Relaxed crystal structures

NaLiGe4O9 (Pca21), relaxed in HSE06:
{"group": "Pca2_1", "cell": {"a": 15.994, "b": 4.682, "c": 9.36}, "sites": [["Na", "4a", 0.0442, 0.0275, 0], ["Li", "4a", 0.2374, 0.9636, 0.2144], ["Ge", "4a", 0.0983, 0.5088, 0.2709], ["Ge", "4a", 0.0955, 0.4926, 0.6883], ["Ge", "4a", 0.1556, 0.9977, 0.4791], ["Ge", "4a", 0.2061, 0.5001, 0.9779], ["O", "4a", -0.0035, 0.6532, 0.7162], ["O", "4a", 0.0724, 0.771, 0.3941], ["O", "4a", 0.0743, 0.2224, 0.566], ["O", "4a", 0.1308, 0.3584, 0.8564], ["O", "4a", 0.1429, 0.6682, 0.1133], ["O", "4a", 0.1625, 0.2243, 0.3154], ["O", "4a", 0.1637, 0.7642, 0.6405], ["O", "4a", 0.2378, 0.764, 0.3914], ["O", "4a", 0.2422, 0.2204, 0.5609]]}

BaGe4O9 (C2), relaxed in HSE06:
{"group": "C2", "cell": {"a": 7.408, "b": 11.745, "c": 4.609, "beta": 114.28}, "sites": [["Ba", "2a", 0, 0, 0], ["Ge", "2a", 0, 0.6779, 0], ["Ge", "2b", 0, 0.4934, 0.5], ["Ge", "4c", 0.2215, 0.2754, 0.321], ["O", "2a", 0, 0.2326, 0], ["O", "4c", 0.1047, 0.7977, 0.8376], ["O", "4c", 0.1252, 0.5656, 0.8544], ["O", "4c", 0.1908, 0.4088, 0.4734], ["O", "4c", 0.2297, 0.6713, 0.3894]]}
